Relaxed crystal structures

Nd2Sn2O7 (P21/c), relaxed in r2SCAN:
{"group": "P2_1/c", "cell": {"a": 7.367, "b": 7.049, "c": 12.4, "beta": 102.07}, "sites": [["Nd", "4e", 0.0204, 0.11, 0.3539], ["Nd", "4e", 0.2284, 0.17, 0.1125], ["Sn", "4e", 0.275, 0.6295, 0.3968], ["Sn", "4e", 0.4397, 0.6039, 0.1095], ["O", "4e", 0.0438, 0.7729, 0.3299], ["O", "4e", 0.1081, 0.0873, 0.9209], ["O", "4e", 0.1898, 0.0097, 0.5345], ["O", "4e", 0.3134, 0.5656, 0.2449], ["O", "4e", 0.3529, 0.6233, 0.5691], ["O", "4e", 0.3092, 0.1217, 0.3001], ["O", "4e", 0.4894, 0.8242, 0.4347]]}

Nd2Si2O7 (Fd-3m), relaxed in r2SCAN:
{"group": "Fd-3m", "origin": 2, "cell": {"a": 9.882}, "sites": [["Nd", "16c", 0, 0, 0], ["Si", "16d", 0.5, 0.5, 0.5], ["O", "8a", 0.125, 0.125, 0.125], ["O", "48f", 0.4338, 0.125, 0.125]]}

Sm2Si2O7 (P21/c), relaxed in r2SCAN:
{"group": "P2_1/c", "cell": {"a": 6.598, "b": 6.68, "c": 12.616, "beta": 107.96}, "sites": [["Sm", "4e", 0.029, 0.107, 0.3616], ["Sm", "4e", 0.355, 0.1832, 0.1565], ["Si", "4e", 0.2075, 0.5746, 0.3909], ["Si", "4e", 0.396, 0.6746, 0.085], ["O", "4e", 0.0026, 0.7198, 0.3339], ["O", "4e", 0.1617, 0.1084, 0.9621], ["O", "4e", 0.2234, 0.009, 0.5488], ["O", "4e", 0.2932, 0.5054, 0.2891], ["O", "4e", 0.2965, 0.6703, 0.654], ["O", "4e", 0.3772, 0.0863, 0.3424], ["O", "4e", 0.4051, 0.7148, 0.4691]]}

Sm2Sn2O7 (P21/c), relaxed in r2SCAN:
{"group": "P2_1/c", "cell": {"a": 7.181, "b": 6.815, "c": 12.581, "beta": 103.35}, "sites": [["Sm", "4e", 0.027, 0.0972, 0.3498], ["Sm", "4e", 0.2097, 0.1801, 0.1094], ["Sn", "4e", 0.3079, 0.5933, 0.3937], ["Sn", "4e", 0.4422, 0.6121, 0.1078], ["O", "4e", 0.0626, 0.758, 0.331], ["O", "4e", 0.1102, 0.0974, 0.9245], ["O", "4e", 0.1824, -0.0089, 0.5317], ["O", "4e", 0.3062, 0.5525, 0.2349], ["O", "4e", 0.4091, 0.5858, 0.5754], ["O", "4e", 0.306, 0.1236, 0.292], ["O", "4e", 0.4945, 0.8236, 0.437]]}

Sm2Si2O7 (Fd-3m), relaxed in r2SCAN:
{"group": "Fd-3m", "origin": 2, "cell": {"a": 9.777}, "sites": [["Sm", "16c", 0, 0, 0], ["Si", "16d", 0.5, 0.5, 0.5], ["O", "8a", 0.125, 0.125, 0.125], ["O", "48f", 0.4325, 0.125, 0.125]]}

Nd2Sn2O7 (Fd-3m), relaxed in r2SCAN:
{"group": "Fd-3m", "origin": 2, "cell": {"a": 10.616}, "sites": [["Nd", "16c", 0, 0, 0], ["Sn", "16d", 0.5, 0.5, 0.5], ["O", "8a", 0.125, 0.125, 0.125], ["O", "48f", 0.4175, 0.125, 0.125]]}

Nd2Sn2O7 (Fd-3m), relaxed in r2SCAN0:
{"group": "Fd-3m", "origin": 2, "cell": {"a": 10.549}, "sites": [["Nd", "16c", 0, 0, 0], ["Sn", "16d", 0.5, 0.5, 0.5], ["O", "8a", 0.125, 0.125, 0.125], ["O", "48f", 0.4185, 0.125, 0.125]]}
